Relaxed surfaces of HoMg2Co9 (R-3m)

Miller indices refer to the conventional cell with roughly a = 4.9 Å, c = 23.5 Å. A slab's termination, or an adsorbate's site, needn't be the most stable one. Unless it was free, the lattice is the bulk crystal's, which may come from another functional.

A (0001) slab (36 Co, 4 Ho and 8 Mg atoms, net moment 59.8 μB), relaxed in r2SCAN:
48
Lattice="4.9028 0 0 -0.0722 8.4499 0 0 0 30.8801" pbc="T T F"
Co 0.01 8.275 7.782
Mg 0.079 2.627 8.221
Mg 2.462 6.832 8.221
Co 1.376 0.561 9.508
Co 3.721 0.573 9.51
Co 2.535 2.698 9.543
Co 3.719 4.738 9.495
Co 0.024 6.791 9.525
Co 1.243 4.715 9.581
Co 0.184 0.023 11.503
Co 2.416 1.333 11.534
Ho 4.878 2.768 11.501
Co 2.457 4.239 11.539
Ho 2.617 6.99 11.548
Co 0.217 5.583 11.558
Co 1.332 0.628 13.514
Co 3.811 0.627 13.488
Co 2.533 2.763 13.498
Co 1.3 4.856 13.534
Co 3.728 4.856 13.513
Co 0.068 6.989 13.504
Mg 0.093 2.749 14.916
Mg 2.51 6.974 14.929
Co 2.59 1.337 15.429
Co 0.041 5.568 15.451
Mg 2.538 4.156 15.964
Mg 0.049 8.38 15.951
Co 1.331 2.048 17.346
Co 3.806 2.049 17.367
Co 0.098 4.142 17.382
Co 1.299 6.276 17.366
Co 3.723 6.277 17.392
Co 2.491 8.365 17.376
Co 2.414 1.322 19.322
Co 0.174 2.665 19.341
Co 0.216 5.571 19.346
Ho -0.058 8.364 19.332
Ho 2.656 4.137 19.379
Co 2.447 6.881 19.377
Co 1.388 2.19 21.299
Co 0.096 4.206 21.337
Co 2.607 0.113 21.355
Co 3.815 2.167 21.385
Co 1.255 6.343 21.372
Co 3.813 6.332 21.37
Mg 0.169 0.072 22.659
Mg 2.552 4.277 22.659
Co 2.549 7.079 23.098

A (0001) slab (18 Co, 2 Ho and 4 Mg atoms, net moment 29.5 μB), relaxed in r2SCAN with the first 9 atoms held:
24
Lattice="4.8666 0 0 -2.4333 4.2564 0 0 0 30.3715" pbc="T T F"
Co 1.204 0.831 13.515
Co 3.663 0.831 13.515
Co 2.433 2.979 13.514
Mg 0 2.974 14.931
Co 2.433 1.557 15.44
Mg 0 0.14 15.949
Co 2.433 0.135 17.366
Co -1.204 2.283 17.365
Co 1.204 2.283 17.365
Co 0 0.067 7.799
Mg 0 2.905 8.218
Co 1.251 0.812 9.561
Co 3.615 0.812 9.561
Co 2.433 2.879 9.568
Co 0 0.118 11.538
Co 2.433 1.537 11.569
Ho 0 2.952 11.565
Ho 0 0.166 19.341
Co 2.433 1.576 19.334
Co 0 2.926 19.333
Co 2.433 0.386 21.345
Co -1.237 2.554 21.325
Co 1.237 2.554 21.325
Mg 0 0.47 22.579

A (10-11) slab (54 Co, 6 Ho and 12 Mg atoms, net moment 88.1 μB), relaxed in r2SCAN:
72
Lattice="8.2532 0 0 2.8699 9.3763 0 0 0 27.8193" pbc="T T F"
Ho 0.111 0.015 7.908
Co 7.16 2.885 8.172
Co 8.657 7.687 8.153
Mg 5.081 1.016 8.306
Mg 6.546 5.731 8.333
Co 1.015 2.378 9.137
Co 2.412 6.914 9.115
Co 2.563 0.566 9.402
Co 3.336 2.845 9.39
Co 4.066 5.214 9.372
Co 4.708 7.543 9.405
Co 6.984 8.154 9.702
Co 5.578 3.446 9.758
Co 7.188 1.651 10.135
Co 7.875 4.072 10.133
Co 1.935 4.575 10.136
Co 8.558 6.329 10.11
Co 9.348 8.702 10.125
Co 3.434 9.249 10.619
Mg 4.618 1.187 11.232
Mg 6.049 5.873 11.243
Co 3.974 3.957 11.507
Co 5.489 8.609 11.506
Ho 1.459 2.227 11.827
Ho 2.853 6.762 11.794
Co 7.126 0.407 12.158
Co 8.593 5.085 12.17
Mg 6.521 3.164 12.433
Mg 7.981 7.845 12.424
Co 3.824 9.146 13.19
Co 2.373 4.39 13.355
Co 4.703 4.996 13.545
Co 5.455 7.37 13.55
Co 3.277 0.314 13.555
Co 3.994 2.676 13.552
Co 5.562 0.899 13.91
Co 6.996 5.587 13.91
Co 7.846 1.485 14.264
Co 8.538 3.805 14.27
Co 9.29 6.179 14.274
Co 9.999 8.499 14.267
Co 3.366 6.785 14.465
Co 1.916 2.029 14.629
Mg 6.011 3.33 15.395
Mg 7.472 8.011 15.386
Co 5.4 6.09 15.649
Co 3.997 1.391 15.661
Ho 2.886 4.413 16.025
Ho 4.281 8.948 15.992
Co 8.504 2.565 16.314
Co 10.019 7.218 16.313
Mg 6.505 0.612 16.587
Mg 7.944 5.302 16.576
Co 2.306 1.926 17.2
Co 3.935 0.148 17.684
Co 4.645 2.473 17.694
Co 5.435 4.846 17.709
Co 3.805 6.6 17.684
Co 6.118 7.103 17.686
Co 7.009 3.021 18.117
Co 8.415 7.729 18.061
Co 8.56 1.232 18.418
Co 9.285 3.632 18.414
Co 9.926 5.961 18.447
Co 10.657 8.33 18.429
Co 3.327 4.261 18.704
Co 4.724 8.797 18.682
Mg 6.042 0.783 19.513
Mg 7.447 5.444 19.486
Co 6.833 8.29 19.647
Co 5.336 3.487 19.667
Ho 2.758 1.783 19.911

A (01-12) slab (27 Co, 3 Ho and 6 Mg atoms, net moment 44 μB), relaxed in r2SCAN:
36
Lattice="4.9028 0 0 0.0721 8.2742 0 0 0 25.9259" pbc="T T F"
Co 1.293 1.046 7.824
Co 3.642 1.083 7.76
Mg 2.446 3.591 7.838
Co 0.078 7.277 7.808
Co 4.944 4.966 8.374
Co 4.883 2.688 8.973
Ho 2.547 6.827 8.954
Co 4.875 0.382 9.686
Mg 2.428 1.711 10.175
Co 1.248 4.224 10.319
Co 3.643 4.241 10.316
Co 0.094 6.306 10.33
Co 2.446 5.897 11.539
Co 1.254 7.946 11.644
Co 3.723 7.938 11.637
Mg 4.872 2.206 11.818
Co 2.429 3.547 12.297
Co 2.415 1.233 12.963
Ho 4.903 5.37 12.963
Co 2.473 7.192 13.629
Mg 4.861 0.259 14.108
Co 1.179 2.801 14.289
Co 3.649 2.794 14.282
Co 2.457 4.843 14.387
Co 4.808 4.434 15.596
Co 1.259 6.499 15.61
Co 3.654 6.515 15.607
Mg 2.402 0.754 15.751
Co 4.858 2.084 16.24
Ho 2.355 3.912 16.972
Co 4.922 8.051 16.953
Co 4.861 5.774 17.552
Co 3.537 1.419 18.102
Co 4.824 3.463 18.118
Mg 2.457 7.148 18.088
Co 1.189 1.382 18.166

A (01-15) slab (72 Co, 8 Ho and 16 Mg atoms, net moment 118.4 μB), relaxed in r2SCAN:
96
Lattice="9.8057 0 0 -2.3433 10.5045 0 0 0 27.8405" pbc="T T F"
Ho -0.008 0.034 7.896
Co 1.257 7.538 8.016
Co 3.775 7.526 8.024
Co -1.104 7.671 8.057
Co 6.144 7.654 8.055
Mg 0.04 5.126 8.506
Mg 4.958 5.112 8.516
Co 4.925 9.545 8.735
Co 0.204 9.564 8.712
Co 2.366 1.444 9.081
Co 7.425 1.444 9.072
Co 7.387 3.745 9.329
Co 2.474 3.762 9.294
Co 7.407 6.145 9.34
Co 2.502 6.177 9.375
Co 2.551 8.926 9.421
Co 7.432 8.56 9.789
Mg 4.911 2.414 9.863
Mg 0.005 2.514 9.967
Co 1.256 0.061 10.529
Co 8.533 0.074 10.534
Co 3.681 0.058 10.586
Co 6.101 0.065 10.581
Ho 4.848 7.645 10.727
Ho 0.193 7.668 10.718
Co 1.248 4.741 11.018
Co 3.738 4.706 11.008
Co 6.132 4.758 11.005
Co 8.639 4.788 11.011
Co 7.392 6.784 11.65
Mg 2.463 2.312 11.703
Mg 7.351 2.336 11.708
Co 2.517 6.495 11.969
Co 2.538 9.055 12.092
Co 7.445 9.135 12.064
Co 0.007 1.006 12.369
Co 4.883 0.983 12.423
Co 4.911 3.337 12.617
Co 0.022 3.371 12.604
Co 4.856 5.744 12.879
Co 0.145 5.765 12.878
Mg 0.088 10.161 13.069
Mg 5.001 10.165 13.055
Co -1.174 7.698 13.609
Co 1.292 7.697 13.641
Co 3.734 7.703 13.625
Co 6.228 7.701 13.592
Ho 7.394 4.923 13.822
Ho 2.483 4.714 14.019
Co 1.246 1.938 14.232
Co 3.649 1.935 14.249
Co 6.143 1.933 14.215
Co 8.585 1.939 14.2
Mg 2.534 9.975 14.786
Mg 7.446 9.98 14.772
Co -0.073 3.871 14.962
Co 5.021 3.892 14.962
Co 0.05 6.265 15.236
Co 4.966 6.3 15.224
Co 4.994 8.653 15.417
Co 0.065 8.63 15.472
Co 7.339 0.581 15.749
Co 2.432 0.501 15.776
Co 7.361 3.142 15.871
Mg 2.526 7.301 16.132
Mg 7.414 7.324 16.138
Co 2.485 2.852 16.191
Co 1.238 4.848 16.83
Co 3.745 4.878 16.835
Co 6.139 4.93 16.833
Co 8.63 4.895 16.822
Ho -0.121 1.968 17.122
Ho 5.03 1.992 17.113
Co -1.184 9.576 17.311
Co 1.344 9.563 17.307
Co 3.777 9.572 17.259
Co 6.197 9.579 17.255
Mg 0.067 7.122 17.874
Mg 4.966 7.222 17.978
Co 2.446 1.076 18.051
Co 7.327 0.71 18.419
Co 2.47 3.491 18.5
Co 7.375 3.459 18.465
Co 2.491 5.891 18.512
Co 7.404 5.874 18.546
Co 2.453 8.193 18.769
Co 7.512 8.192 18.759
Co 4.953 0.092 19.106
Co 9.673 0.072 19.128
Mg 0.032 4.51 19.334
Mg 4.919 4.524 19.324
Co 1.176 1.965 19.784
Co 3.733 1.982 19.786
Co 6.103 2.11 19.817
Co 8.62 2.098 19.824
Ho 0.079 9.602 19.944

A (02-21) slab (45 Co, 5 Ho and 10 Mg atoms, net moment 74.9 μB), relaxed in r2SCAN with the first 20 atoms held:
60
Lattice="4.9028 0 0 -2.3434 15.6088 0 0 0 25.507" pbc="T T F"
Ho 0.072 15.213 10.825
Co -0.02 1.555 11.014
Co -1.181 9.36 10.993
Co 1.247 9.361 10.992
Mg 2.438 2.967 11.129
Co 2.462 7.355 11.527
Co 2.487 11.212 11.876
Co 2.512 15.068 12.225
Mg -0.023 3.848 12.624
Co 2.435 5.259 12.739
Co -1.175 13.062 12.761
Co 1.253 13.063 12.76
Ho 0 7.21 12.928
Co 1.175 1.359 13.095
Co 3.65 1.357 13.096
Co 2.467 9.161 13.117
Mg 0.022 10.573 13.232
Co 0.047 14.961 13.631
Co 2.415 3.209 13.979
Co 2.44 7.066 14.328
Co 0.049 11.621 7.879
Co 0.07 15.406 8.147
Mg 2.447 4.203 8.424
Co 0.005 5.672 8.665
Co -1.164 13.413 8.684
Co 1.273 13.409 8.685
Ho 2.479 7.661 8.775
Co 1.233 1.74 8.942
Co 3.626 1.745 8.944
Mg 2.496 10.959 8.938
Co 0.039 9.61 8.976
Co 2.519 15.399 9.15
Co -0.012 3.597 9.727
Co 0.024 7.457 10.152
Mg 0.042 11.841 10.586
Co 1.25 5.456 10.67
Co 3.651 5.462 10.664
Co 2.503 13.261 10.671
Mg 2.473 11.466 14.704
Co 0.03 12.92 14.828
Co 1.198 5.036 14.869
Co 3.65 5.034 14.868
Ho 2.481 14.817 15.121
Co -1.246 8.982 15.18
Co 1.262 8.98 15.184
Co 2.397 1.171 15.265
Mg -0.043 2.569 15.313
Co -0.006 7.011 15.712
Co 0.018 10.856 16.094
Co -0.031 5.002 16.8
Co 0.039 14.598 16.767
Mg 2.412 3.459 16.854
Co -1.231 12.647 16.922
Co 1.283 12.64 16.928
Ho 2.442 6.837 17.065
Co 1.145 0.913 17.174
Co 3.65 0.923 17.177
Co 0.004 8.794 17.165
Mg 2.465 10.238 17.431
Co 2.484 14.537 17.797

A (11-26) slab (45 Co, 5 Ho and 10 Mg atoms, net moment 73.4 μB), relaxed in r2SCAN:
60
Lattice="8.4502 0 0 2.8865 9.213 0 0 0 25.6894" pbc="T T F"
Co 6.998 4.878 7.714
Mg 4.141 1.498 8.422
Ho 2.813 6.586 8.627
Co 8.271 6.561 8.73
Co 8.993 4.227 8.794
Co 4.993 4.281 8.754
Co 5.744 6.535 8.763
Co 9.146 8.784 8.804
Co 4.943 8.87 8.774
Co 1.417 1.896 8.87
Mg 7.032 2.35 8.952
Co 2.857 3.544 9.598
Co 6.995 8.282 9.751
Mg 8.411 0.191 10.506
Co 10.044 5.268 10.628
Co 4.894 2.924 10.743
Co 4.11 5.256 10.738
Co 5.601 0.651 10.777
Co 9.132 2.938 10.805
Ho 7.057 5.258 10.792
Co 9.181 7.519 10.768
Co 4.919 7.572 10.76
Mg 2.778 1.098 11.083
Co 7.014 2.263 11.814
Co 2.808 6.925 11.821
Mg 7.066 8.119 12.569
Co 5.674 3.984 12.735
Co 0.665 1.649 12.824
Ho 2.803 3.944 12.845
Co 9.188 6.25 12.821
Co 4.246 8.551 12.845
Co 4.868 1.638 12.868
Co 4.94 6.24 12.865
Co 8.382 3.905 12.954
Mg 9.876 8.983 13.12
Co 2.797 0.964 13.868
Co 7.041 5.626 13.875
Mg 2.827 6.791 14.606
Co 0.686 0.317 14.929
Co 4.875 0.37 14.922
Ho 6.999 2.63 14.897
Co 4.923 4.95 14.884
Co 9.162 4.965 14.947
Co 8.454 7.237 14.912
Co 1.496 2.632 14.951
Co 4.011 2.621 15.061
Mg 5.645 7.698 15.183
Co 9.947 8.82 15.938
Co 2.748 4.345 16.091
Mg 7.023 5.539 16.738
Co 4.188 5.992 16.819
Co 8.311 1.353 16.927
Co 9.062 3.607 16.936
Co 5.063 3.661 16.895
Co 3.549 8.232 16.916
Co 7.796 8.317 16.885
Co 5.784 1.327 16.959
Ho 2.792 1.303 17.062
Mg 9.915 6.391 17.267
Co 7.058 3.01 17.975

A (11-20) slab (45 Co, 5 Ho and 10 Mg atoms, net moment 73.2 μB), relaxed in r2SCAN:
60
Lattice="8.2745 0 0 -2.905 7.9352 0 0 0 27.6257" pbc="T T F"
Co 1.045 2.797 7.851
Co 4.237 5.202 7.851
Ho 8.231 0.032 8.919
Mg 3.129 1.236 8.899
Co -1.029 2.809 8.915
Co 6.311 5.188 8.915
Mg 2.153 6.762 8.899
Co 4.939 3.248 8.996
Co 2.641 3.999 9.032
Co 0.343 4.75 8.996
Co 5.693 1.305 10.01
Co -0.411 6.693 10.009
Co 1.049 2.635 10.168
Co 4.234 5.362 10.169
Co 4.093 0.03 11.301
Ho 6.779 3.997 11.342
Co 1.804 0.69 11.353
Co 7.707 1.358 11.376
Mg 3.616 2.846 11.375
Mg 1.667 5.15 11.375
Co -2.423 6.637 11.375
Co 3.478 7.307 11.352
Co 5.652 1.346 12.573
Co 1.072 2.673 12.581
Co 4.212 5.322 12.581
Co -0.37 6.649 12.574
Ho 8.232 0.029 13.813
Mg 3.133 1.172 13.813
Co 7.285 2.607 13.813
Co 4.957 3.291 13.813
Co 2.642 3.997 13.813
Co 0.327 4.702 13.813
Co 6.274 5.386 13.813
Mg 2.151 6.821 13.813
Co 1.072 2.671 15.044
Co 4.213 5.32 15.044
Co 5.654 1.345 15.052
Co -0.368 6.647 15.052
Co -2.423 6.635 16.25
Co 4.096 0.028 16.325
Co 1.806 0.687 16.273
Co 7.708 1.356 16.25
Mg 3.617 2.843 16.25
Ho 6.78 3.996 16.283
Mg 1.668 5.147 16.25
Co 3.48 7.304 16.273
Co 1.051 2.631 17.457
Co 4.235 5.359 17.457
Co 5.695 1.3 17.617
Co -0.408 6.688 17.616
Co 4.941 3.243 18.629
Co 2.643 3.994 18.594
Co 0.346 4.745 18.63
Ho 8.233 0.026 18.707
Mg 3.132 1.231 18.727
Co -1.026 2.805 18.711
Co 6.313 5.184 18.711
Mg 2.155 6.757 18.727
Co 1.048 2.792 19.775
Co 4.239 5.196 19.775
